Relaxed structures: In0.5Ga0.5As/In0.25Al0.75As on InP(001)

Each layer is strained to the substrate's lattice, and an alloy is one quasirandom cell.

A superlattice of the two layers (Al17As48Ga12In19), relaxed in r2SCAN:
96
Lattice="8.3226 0 0 0 8.3226 0 0 0 34.4744" pbc="T T T"
Ga 4.211 4.173 0.738
Ga 8.268 4.178 0.69
Ga 4.22 8.306 0.72
In 8.276 8.313 0.743
As 2.07 4.161 1.988
As 2.2 0.007 2.1
As 6.248 4.238 2.144
As 6.13 8.236 2.255
In 2.127 2.124 3.629
In 2.116 6.206 3.619
Ga 6.203 6.199 3.63
In 6.21 2.113 3.685
As 8.217 6.24 5.024
As 4.265 6.135 5.144
As 0.022 2.073 5.162
As 4.152 2.192 5.282
Ga 4.201 4.206 6.671
In 8.293 4.201 6.658
In 4.195 8.284 6.668
In 8.284 8.274 6.665
As 2.188 4.271 8.073
As 6.142 4.167 8.183
As 2.077 8.212 8.186
As 6.241 0.006 8.295
In 2.114 2.114 9.579
Ga 6.204 2.119 9.602
Ga 2.119 6.205 9.573
Ga 6.212 6.214 9.586
As 0.006 6.135 10.883
As 8.22 2.192 10.994
As 4.163 6.245 10.988
As 4.261 2.071 11.099
Ga 4.186 4.195 12.38
Ga 8.289 4.204 12.395
Ga 4.198 8.28 12.423
In 8.298 8.287 12.387
As 2.092 4.168 13.693
As 6.219 4.275 13.785
As 2.177 8.321 13.809
As 6.157 8.205 13.902
In 2.129 2.123 15.324
In 6.203 2.116 15.279
In 2.12 6.204 15.335
Ga 6.199 6.199 15.321
As 8.209 6.135 16.733
As 8.305 2.185 16.805
As 4.191 2.092 16.94
As 4.275 6.222 16.866
Al 8.263 4.174 18.217
Al 4.221 8.307 18.232
In 8.259 8.304 18.206
Al 4.213 4.171 18.258
As 2.067 4.185 19.481
As 2.172 8.303 19.555
As 6.248 4.155 19.698
As 6.146 0.007 19.771
In 2.089 2.101 21.067
Al 6.229 2.095 21.119
In 2.09 6.225 21.108
Al 6.23 6.229 21.083
As 8.207 6.244 22.541
As 4.245 2.089 22.58
As 8.235 2.08 22.561
As 4.275 6.233 22.56
Al 4.2 4.174 23.902
Al 8.274 4.175 23.9
Al 4.203 8.308 23.906
Al 8.278 8.31 23.903
As 2.085 4.259 25.174
As 2.078 8.226 25.194
As 6.243 0.002 25.324
As 6.227 4.161 25.305
In 2.098 2.091 26.662
Al 6.227 2.092 26.665
Al 2.094 6.231 26.652
Al 6.228 6.231 26.665
As 8.314 6.148 27.986
As 4.274 2.071 28.145
As 8.213 2.174 28.074
As 4.172 6.251 28.058
Al 4.201 4.178 29.441
Al 8.271 4.18 29.47
Al 4.209 8.306 29.482
In 8.266 8.302 29.492
As 2.089 4.152 30.704
As 2.18 0.012 30.835
As 6.215 4.182 30.901
As 6.132 8.309 31.032
Al 6.208 2.12 32.322
In 2.119 6.202 32.318
Al 6.208 6.208 32.344
In 2.119 2.124 32.358
As 8.207 2.17 33.745
As 8.231 6.158 33.722
As 4.258 6.223 33.834
As 4.285 2.096 33.857
